Relaxed structures: P4/nmm PbClF(001) on Pbam PbZrO3(001)

4 cells of PbClF(001) on 1 of PbZrO3(001), with [110] along [100]; the film is strained by +2.1% and +1.7% in the plane and −2.3% along its normal. The learned potential PET-MAD placed the film on the substrate, for up to three pairs of terminations. DFT then relaxed up to 6 Å on each side of the interface, with the rest of the substrate held and the rest of the film rigid, and the same atoms of each slab alone.

The interface (24 Cl, 24 F, 72 O, 48 Pb and 24 Zr atoms), relaxed in r2SCAN+rVV10:
192
Lattice="5.8805 0 0 0 11.8044 0 0 0 60.48" pbc="T T F"
Pb 0.816 1.592 7.926
Pb 3.759 4.315 7.925
O 4.185 7.847 8.23
O 1.24 9.854 8.229
Pb 1.85 7.668 8.268
Pb 4.792 10.034 8.262
O 4.606 2.264 8.392
O 1.671 3.641 8.392
O 0.28 0.316 9.819
O 3.228 5.578 9.824
O 0.258 6.092 10.061
O 3.192 11.617 10.057
Zr 4.489 7.271 10.195
Zr 1.544 10.436 10.194
Zr 4.364 1.495 10.33
Zr 1.427 4.406 10.329
O 2.529 8.52 10.335
O 5.467 9.186 10.334
O 2.973 2.888 10.836
O 0.034 3.013 10.834
O 4.71 1.018 12.338
Pb 1.242 1.543 12.317
Pb 4.179 4.365 12.317
O 1.774 4.884 12.339
O 4.12 7.146 12.259
Pb 1.685 7.46 12.327
Pb 4.629 10.252 12.329
O 1.182 10.557 12.258
O 0.182 2.816 14.101
O 3.122 3.086 14.101
O 2.759 8.718 14.101
O 5.699 8.989 14.101
Zr 4.36 1.469 14.366
Zr 1.42 4.433 14.366
Zr 4.46 7.371 14.366
Zr 1.52 10.335 14.366
O 2.94 0 14.546
O 0 5.902 14.546
O 0 0 14.753
O 2.94 5.902 14.753
Pb 1.189 1.45 16.411
O 4.562 1.858 16.411
O 1.622 4.045 16.411
Pb 4.129 4.452 16.411
Pb 1.752 7.352 16.411
O 4.259 7.76 16.411
O 1.319 9.947 16.411
Pb 4.692 10.354 16.411
O 0 0 18.069
O 2.94 5.902 18.069
O 2.94 0 18.276
O 0 5.902 18.276
Zr 4.36 1.469 18.456
Zr 1.42 4.433 18.456
Zr 4.46 7.371 18.456
Zr 1.52 10.335 18.456
O 0.182 2.816 18.722
O 3.122 3.086 18.722
O 2.759 8.718 18.722
O 5.699 8.989 18.722
O 4.705 1.11 20.508
Pb 1.231 1.52 20.508
Pb 4.172 4.382 20.508
O 1.764 4.792 20.508
O 4.116 7.013 20.508
Pb 1.709 7.422 20.508
Pb 4.649 10.284 20.508
O 1.176 10.694 20.508
O 0.182 2.816 22.294
O 3.122 3.086 22.294
O 2.759 8.718 22.294
O 5.699 8.989 22.294
Zr 4.36 1.469 22.559
Zr 1.42 4.433 22.559
Zr 4.46 7.371 22.559
Zr 1.52 10.335 22.559
O 2.94 0 22.739
O 0 5.902 22.739
O 0 0 22.946
O 2.94 5.902 22.946
Pb 1.189 1.45 24.604
O 4.562 1.858 24.604
O 1.622 4.045 24.604
Pb 4.129 4.452 24.604
Pb 1.752 7.352 24.604
O 4.259 7.76 24.604
O 1.319 9.947 24.604
Pb 4.692 10.354 24.604
O 0 0 26.262
O 2.94 5.902 26.262
O 2.95 0.015 26.445
O 5.873 5.874 26.498
Zr 4.371 1.484 26.639
Zr 1.429 4.41 26.637
Zr 4.462 7.369 26.648
Zr 1.53 10.36 26.642
O 0.207 2.802 26.882
O 3.163 3.127 26.856
O 2.797 8.74 26.953
O 5.768 8.922 26.968
O 4.626 1.328 28.729
Pb 4.226 4.334 28.69
O 1.758 4.657 28.741
O 4.187 6.939 28.699
Pb 1.606 7.569 28.686
O 1.271 10.673 28.679
Pb 4.63 10.293 28.834
Pb 1.215 1.506 28.87
O 2.888 8.837 30.348
O 5.84 8.838 30.357
O 0.181 2.863 30.648
Zr 4.388 7.387 30.646
O 2.877 0.069 30.717
Zr 1.452 4.487 30.71
Zr 1.495 10.393 30.707
Zr 4.405 1.385 30.762
O 3.22 3.168 30.808
O 5.821 11.726 30.802
O 5.742 5.765 30.93
O 2.949 5.914 31.144
Pb 4.309 4.539 32.513
Cl 4.506 7.596 33.324
Cl 1.534 10.203 33.325
Cl 4.454 1.434 33.407
Cl 1.457 4.303 33.442
Pb 1.513 1.501 34.63
Pb 1.53 7.278 34.617
Pb 4.47 10.315 34.667
F 0.128 5.985 35.948
F 2.935 5.971 35.941
F 0.077 8.836 35.904
F 2.992 8.833 35.905
F 0.071 11.746 35.929
F 2.977 11.745 35.926
F 0.133 2.798 35.979
F 2.907 2.805 35.966
Pb 1.525 4.39 37.266
Pb 4.458 1.565 37.394
Pb 4.468 7.218 37.379
Pb 1.529 10.293 37.508
Cl 1.527 1.437 38.405
Cl 4.467 4.388 38.405
Cl 1.527 7.339 38.405
Cl 4.467 10.29 38.405
Cl 4.469 1.438 40.516
Cl 1.529 4.389 40.516
Cl 4.469 7.34 40.516
Cl 1.529 10.291 40.516
Pb 1.527 1.438 41.531
Pb 4.467 4.389 41.531
Pb 1.527 7.341 41.531
Pb 4.467 10.292 41.531
F 0.056 2.91 42.973
F 2.998 2.913 42.973
F 0.058 5.864 42.973
F 2.996 5.861 42.973
F 0.056 8.812 42.973
F 2.998 8.815 42.973
F 0.058 11.766 42.973
F 2.996 11.764 42.973
Pb 4.468 1.441 44.416
Pb 1.528 4.393 44.416
Pb 4.468 7.344 44.416
Pb 1.528 10.295 44.416
Cl 1.527 1.437 45.433
Cl 4.467 4.388 45.433
Cl 1.527 7.339 45.433
Cl 4.467 10.29 45.433
Cl 4.469 1.438 47.543
Cl 1.529 4.389 47.543
Cl 4.469 7.34 47.543
Cl 1.529 10.291 47.543
Pb 1.527 1.443 48.578
Pb 4.467 4.394 48.578
Pb 1.527 7.345 48.578
Pb 4.467 10.296 48.578
F 0.06 2.912 50.021
F 3.002 2.913 50.015
F 0.062 5.864 50.015
F 3 5.863 50.021
F 0.06 8.814 50.021
F 3.002 8.816 50.015
F 0.062 11.767 50.015
F 3 11.765 50.021
Pb 4.452 1.456 51.475
Pb 1.512 4.407 51.475
Pb 4.452 7.358 51.475
Pb 1.512 10.309 51.475
Cl 1.526 1.439 52.509
Cl 4.466 4.39 52.509
Cl 1.526 7.341 52.509
Cl 4.466 10.293 52.509

The strained slab of P4/nmm PbClF(001) alone (24 Cl, 24 F and 24 Pb atoms), relaxed in r2SCAN+rVV10:
72
Lattice="5.8805 0 0 0 11.8044 0 0 0 33.6" pbc="T T F"
Cl 4.483 1.415 7.302
Cl 1.538 4.362 7.305
Cl 4.474 7.312 7.296
Cl 1.54 10.271 7.3
Pb 1.498 1.502 8.337
Pb 4.437 4.454 8.327
Pb 1.494 7.405 8.347
Pb 4.437 10.354 8.34
F 0.058 2.918 9.772
F 2.987 2.923 9.767
F 0.031 5.865 9.779
F 3.009 5.854 9.781
F 0.056 8.815 9.787
F 2.985 8.822 9.786
F 0.048 11.769 9.777
F 2.997 11.768 9.778
Pb 4.458 1.455 11.214
Pb 1.517 4.406 11.217
Pb 4.456 7.358 11.22
Pb 1.518 10.307 11.218
Cl 1.525 1.437 12.24
Cl 4.466 4.388 12.24
Cl 1.525 7.339 12.24
Cl 4.466 10.29 12.24
Cl 4.468 1.438 14.351
Cl 1.528 4.389 14.351
Cl 4.468 7.34 14.351
Cl 1.528 10.291 14.351
Pb 1.526 1.438 15.366
Pb 4.466 4.389 15.366
Pb 1.526 7.34 15.366
Pb 4.466 10.292 15.366
F 0.054 2.91 16.808
F 2.997 2.912 16.808
F 0.056 5.863 16.808
F 2.995 5.861 16.808
F 0.054 8.812 16.808
F 2.997 8.815 16.808
F 0.056 11.766 16.808
F 2.995 11.764 16.808
Pb 4.467 1.441 18.251
Pb 1.527 4.392 18.251
Pb 4.467 7.344 18.251
Pb 1.527 10.295 18.251
Cl 1.525 1.437 19.268
Cl 4.466 4.388 19.268
Cl 1.525 7.339 19.268
Cl 4.466 10.29 19.268
Cl 4.468 1.438 21.378
Cl 1.528 4.389 21.378
Cl 4.468 7.34 21.378
Cl 1.528 10.291 21.378
Pb 1.526 1.443 22.413
Pb 4.466 4.394 22.413
Pb 1.526 7.345 22.413
Pb 4.466 10.296 22.413
F 3.001 2.913 23.85
F 0.061 5.864 23.85
F 3.001 8.815 23.85
F 0.061 11.767 23.85
F 0.058 2.912 23.856
F 2.999 5.863 23.856
F 0.058 8.814 23.856
F 2.999 11.765 23.856
Pb 4.451 1.456 25.31
Pb 1.511 4.407 25.31
Pb 4.451 7.358 25.31
Pb 1.511 10.309 25.31
Cl 1.525 1.439 26.344
Cl 4.465 4.39 26.344
Cl 1.525 7.341 26.344
Cl 4.465 10.292 26.344

The interface (24 Cl, 24 F, 72 O, 48 Pb and 24 Zr atoms), relaxed in r2SCAN+rVV10:
192
Lattice="5.8805 0 0 0 11.8044 0 0 0 57.6" pbc="T T F"
Pb 1.123 1.361 6.585
Pb 4.069 4.543 6.593
Pb 1.805 7.257 6.601
Pb 4.75 10.448 6.6
O 4.814 0.945 6.723
O 1.878 4.953 6.724
O 3.997 6.843 6.726
O 1.06 10.867 6.725
O 0.334 2.697 8.405
O 3.272 3.201 8.404
O 2.614 8.608 8.405
O 5.556 9.095 8.4
Zr 4.384 1.483 8.69
Zr 1.443 4.419 8.691
Zr 4.435 7.383 8.69
Zr 1.496 10.324 8.69
O 5.875 5.896 8.758
O 2.944 11.802 8.761
O 2.935 5.903 9.228
O 5.878 11.8 9.23
Pb 1.174 1.439 10.765
O 4.551 1.85 10.753
O 1.608 4.05 10.753
Pb 4.113 4.468 10.766
Pb 1.763 7.347 10.767
O 4.275 7.749 10.752
O 1.337 9.956 10.753
Pb 4.701 10.369 10.767
O 0 0 12.417
O 2.94 5.902 12.417
O 2.94 0 12.624
O 0 5.902 12.624
Zr 4.36 1.469 12.804
Zr 1.42 4.433 12.804
Zr 4.46 7.371 12.804
Zr 1.52 10.335 12.804
O 0.182 2.816 13.07
O 3.122 3.086 13.07
O 2.759 8.718 13.07
O 5.699 8.989 13.07
O 4.705 1.11 14.856
Pb 1.231 1.52 14.856
Pb 4.172 4.382 14.856
O 1.764 4.792 14.856
O 4.116 7.013 14.856
Pb 1.709 7.422 14.856
Pb 4.649 10.284 14.856
O 1.176 10.694 14.856
O 0.182 2.816 16.642
O 3.122 3.086 16.642
O 2.759 8.718 16.642
O 5.699 8.989 16.642
Zr 4.36 1.469 16.907
Zr 1.42 4.433 16.907
Zr 4.46 7.371 16.907
Zr 1.52 10.335 16.907
O 2.94 0 17.087
O 0 5.902 17.087
O 0 0 17.294
O 2.94 5.902 17.294
Pb 1.189 1.45 18.952
O 4.562 1.858 18.952
O 1.622 4.045 18.952
Pb 4.129 4.452 18.952
Pb 1.752 7.352 18.952
O 4.259 7.76 18.952
O 1.319 9.947 18.952
Pb 4.692 10.354 18.952
O 0 0 20.61
O 2.94 5.902 20.61
O 2.94 0 20.817
O 0 5.902 20.817
Zr 4.36 1.469 20.997
Zr 1.42 4.433 20.997
Zr 4.46 7.371 20.997
Zr 1.52 10.335 20.997
O 0.182 2.816 21.263
O 3.122 3.086 21.263
O 2.759 8.718 21.263
O 5.699 8.989 21.263
O 4.705 1.11 23.049
Pb 1.231 1.52 23.049
Pb 4.172 4.382 23.049
O 1.764 4.792 23.049
O 4.116 7.013 23.049
Pb 1.709 7.422 23.049
Pb 4.649 10.284 23.049
O 1.176 10.694 23.049
O 0.14 2.852 24.819
O 3.081 3.041 24.826
O 2.714 8.684 24.857
O 5.656 9.03 24.886
Zr 4.387 1.477 25.093
Zr 1.439 4.416 25.097
Zr 4.448 7.366 25.099
Zr 1.525 10.37 25.089
O 3.054 11.705 25.225
O 0.072 5.981 25.272
O 0.039 0.01 25.444
O 2.954 5.899 25.529
Pb 4.652 10.455 27.03
O 1.48 4.093 27.138
Pb 1.652 7.246 27.061
O 4.323 7.786 27.147
O 4.527 1.633 27.18
O 1.383 10.05 27.175
Pb 1.19 1.595 27.408
Pb 4.199 4.449 27.36
O 2.888 5.945 28.785
O 5.807 5.859 28.891
Zr 4.431 7.397 29.106
Zr 1.488 10.279 29.147
O 5.798 11.719 29.125
Zr 4.33 1.551 29.212
O 0.123 2.831 29.196
O 3.036 3.092 29.153
Zr 1.395 4.433 29.177
O 2.969 11.776 29.29
O 3 8.916 29.496
O 5.802 8.919 29.478
Pb 4.398 10.288 30.893
Cl 1.471 4.558 31.783
Cl 4.395 7.21 31.794
Cl 4.423 1.582 31.852
Cl 1.45 10.449 31.902
Pb 1.47 1.463 33.07
Pb 4.41 4.48 33.123
Pb 1.467 7.524 33.059
F 0.08 0.177 34.417
F 2.863 0.175 34.414
F 0.02 3.035 34.371
F 2.924 3.032 34.371
F 0.012 5.949 34.356
F 2.922 5.948 34.355
F 0.066 8.811 34.398
F 2.87 8.812 34.392
Pb 1.471 10.395 35.713
Pb 4.412 1.417 35.836
Pb 4.409 7.567 35.822
Pb 1.472 4.492 35.947
Cl 1.472 1.543 36.856
Cl 4.412 4.494 36.856
Cl 1.472 7.445 36.856
Cl 4.412 10.396 36.856
Cl 4.414 1.544 38.967
Cl 1.474 4.496 38.967
Cl 4.414 7.447 38.967
Cl 1.474 10.398 38.967
Pb 1.472 1.545 39.982
Pb 4.412 4.496 39.982
Pb 1.472 7.447 39.982
Pb 4.412 10.398 39.982
F 0.003 0.068 41.424
F 2.941 0.066 41.425
F 0.001 3.017 41.425
F 2.943 3.019 41.424
F 0.003 5.97 41.424
F 2.941 5.968 41.425
F 0.001 8.919 41.425
F 2.943 8.921 41.424
Pb 4.413 1.548 42.867
Pb 1.473 4.499 42.867
Pb 4.413 7.45 42.867
Pb 1.473 10.401 42.867
Cl 1.472 1.543 43.884
Cl 4.412 4.494 43.884
Cl 1.472 7.445 43.884
Cl 4.412 10.396 43.884
Cl 4.414 1.544 45.994
Cl 1.474 4.496 45.994
Cl 4.414 7.447 45.994
Cl 1.474 10.398 45.994
Pb 1.472 1.549 47.029
Pb 4.412 4.5 47.029
Pb 1.472 7.451 47.029
Pb 4.412 10.402 47.029
F 0.007 0.069 48.466
F 2.945 0.067 48.472
F 0.005 3.018 48.472
F 2.947 3.02 48.466
F 0.007 5.971 48.466
F 2.945 5.969 48.472
F 0.005 8.92 48.472
F 2.947 8.922 48.466
Pb 4.397 1.562 49.926
Pb 1.457 4.513 49.926
Pb 4.397 7.464 49.926
Pb 1.457 10.415 49.926
Cl 1.471 1.546 50.96
Cl 4.412 4.497 50.96
Cl 1.471 7.448 50.96
Cl 4.412 10.399 50.96

The interface (24 Cl, 24 F, 72 O, 48 Pb and 24 Zr atoms), relaxed in r2SCAN+rVV10:
192
Lattice="5.8805 0 0 0 11.8044 0 0 0 60.48" pbc="T T F"
O 5.832 8.959 7.743
O 0.055 2.835 7.755
O 2.994 3.064 7.756
O 2.888 8.742 7.753
O 2.938 0.002 8.029
O 5.872 5.895 8.035
Zr 4.312 1.585 8.057
Zr 1.372 4.317 8.058
Zr 4.505 7.492 8.056
Zr 1.564 10.216 8.059
O 2.937 5.903 8.339
O 0.001 11.802 8.339
Pb 1.255 1.322 9.855
Pb 4.201 4.589 9.851
Pb 1.68 7.224 9.864
Pb 4.617 10.495 9.87
O 4.401 1.775 9.996
O 1.453 4.12 9.997
O 4.426 7.681 9.997
O 1.484 10.019 9.999
O 0.002 0 11.594
O 2.937 5.905 11.591
O 5.878 5.901 11.933
O 2.945 11.802 11.93
Zr 4.368 1.481 12.073
Zr 1.427 4.426 12.072
Zr 4.452 7.381 12.072
Zr 1.513 10.328 12.073
O 0.182 2.816 12.329
O 3.122 3.086 12.329
O 2.759 8.718 12.329
O 5.699 8.989 12.329
O 4.705 1.11 14.115
Pb 1.231 1.52 14.115
Pb 4.172 4.382 14.115
O 1.764 4.792 14.115
O 4.116 7.013 14.115
Pb 1.709 7.422 14.115
Pb 4.649 10.284 14.115
O 1.176 10.694 14.115
O 0.182 2.816 15.901
O 3.122 3.086 15.901
O 2.759 8.718 15.901
O 5.699 8.989 15.901
Zr 4.36 1.469 16.167
Zr 1.42 4.433 16.167
Zr 4.46 7.371 16.167
Zr 1.52 10.335 16.167
O 2.94 0 16.347
O 0 5.902 16.347
O 0 0 16.554
O 2.94 5.902 16.554
Pb 1.189 1.45 18.212
O 4.562 1.858 18.212
O 1.622 4.045 18.212
Pb 4.129 4.452 18.212
Pb 1.752 7.352 18.212
O 4.259 7.76 18.212
O 1.319 9.947 18.212
Pb 4.692 10.354 18.212
O 0 0 19.87
O 2.94 5.902 19.87
O 2.94 0 20.077
O 0 5.902 20.077
Zr 4.36 1.469 20.257
Zr 1.42 4.433 20.257
Zr 4.46 7.371 20.257
Zr 1.52 10.335 20.257
O 0.182 2.816 20.522
O 3.122 3.086 20.522
O 2.759 8.718 20.522
O 5.699 8.989 20.522
O 4.705 1.11 22.308
Pb 1.231 1.52 22.308
Pb 4.172 4.382 22.308
O 1.764 4.792 22.308
O 4.116 7.013 22.308
Pb 1.709 7.422 22.308
Pb 4.649 10.284 22.308
O 1.176 10.694 22.308
O 0.182 2.816 24.094
O 3.122 3.086 24.094
O 2.759 8.718 24.094
O 5.699 8.989 24.094
Zr 4.36 1.469 24.36
Zr 1.42 4.433 24.36
Zr 4.46 7.371 24.36
Zr 1.52 10.335 24.36
O 2.94 0 24.54
O 0 5.902 24.54
O 0 0 24.747
O 2.94 5.902 24.747
Pb 1.154 1.451 26.39
O 4.564 1.83 26.411
O 1.624 4.072 26.41
Pb 4.095 4.451 26.39
Pb 1.786 7.359 26.407
O 4.257 7.74 26.411
O 1.316 9.966 26.411
Pb 4.725 10.347 26.407
O 0.025 0.017 28.014
O 2.965 5.885 28.014
Zr 4.388 1.5 28.487
Zr 1.446 4.401 28.486
O 0.027 5.932 28.486
Zr 4.433 7.402 28.491
Zr 1.493 10.303 28.49
O 2.969 11.773 28.487
O 0.276 2.742 28.688
O 3.217 3.159 28.688
O 2.625 8.607 28.676
O 5.565 9.099 28.676
Pb 1.209 1.29 30.444
Pb 4.152 4.609 30.439
Pb 4.653 10.51 30.445
O 4.844 1.018 30.47
O 1.905 4.884 30.467
O 3.971 6.926 30.468
Pb 1.715 7.194 30.451
O 1.031 10.781 30.467
Cl 1.44 1.377 33.704
Cl 4.378 4.337 33.704
Cl 1.493 7.28 33.717
Cl 4.436 10.24 33.714
Pb 4.415 1.391 34.669
Pb 1.477 4.352 34.665
Pb 4.398 7.292 34.661
Pb 1.458 10.255 34.667
F 2.927 2.869 36.104
F 5.868 2.861 36.104
F 2.937 5.813 36.106
F 5.877 5.814 36.103
F 0.005 8.766 36.106
F 2.948 8.758 36.106
F 2.935 11.715 36.104
F 5.88 11.714 36.104
Pb 1.469 1.392 37.541
Pb 4.41 4.336 37.543
Pb 1.464 7.294 37.544
Pb 4.404 10.24 37.542
Cl 4.407 1.386 38.552
Cl 1.466 4.338 38.552
Cl 4.407 7.289 38.552
Cl 1.466 10.24 38.552
Cl 1.469 1.388 40.663
Cl 4.409 4.339 40.663
Cl 1.469 7.29 40.663
Cl 4.409 10.241 40.663
Pb 4.407 1.388 41.678
Pb 1.467 4.339 41.678
Pb 4.407 7.29 41.678
Pb 1.467 10.242 41.678
F 2.936 2.86 43.12
F 5.878 2.862 43.12
F 2.938 5.813 43.12
F 5.876 5.811 43.12
F 2.936 8.762 43.12
F 5.878 8.764 43.12
F 2.938 11.716 43.12
F 5.876 11.713 43.12
Pb 1.468 1.391 44.563
Pb 4.408 4.342 44.563
Pb 1.468 7.293 44.563
Pb 4.408 10.245 44.563
Cl 4.407 1.386 45.58
Cl 1.466 4.338 45.58
Cl 4.407 7.289 45.58
Cl 1.466 10.24 45.58
Cl 1.469 1.388 47.69
Cl 4.409 4.339 47.69
Cl 1.469 7.29 47.69
Cl 4.409 10.241 47.69
Pb 4.407 1.393 48.725
Pb 1.466 4.344 48.725
Pb 4.407 7.295 48.725
Pb 1.466 10.246 48.725
F 0.002 2.863 50.161
F 2.94 2.862 50.167
F 2.942 5.814 50.161
F 5.88 5.813 50.167
F 0.002 8.765 50.161
F 2.94 8.764 50.167
F 2.942 11.716 50.161
F 5.88 11.715 50.167
Pb 1.452 1.405 51.622
Pb 4.392 4.357 51.622
Pb 1.452 7.308 51.622
Pb 4.392 10.259 51.622
Cl 4.406 1.389 52.656
Cl 1.466 4.34 52.656
Cl 4.406 7.291 52.656
Cl 1.466 10.242 52.656
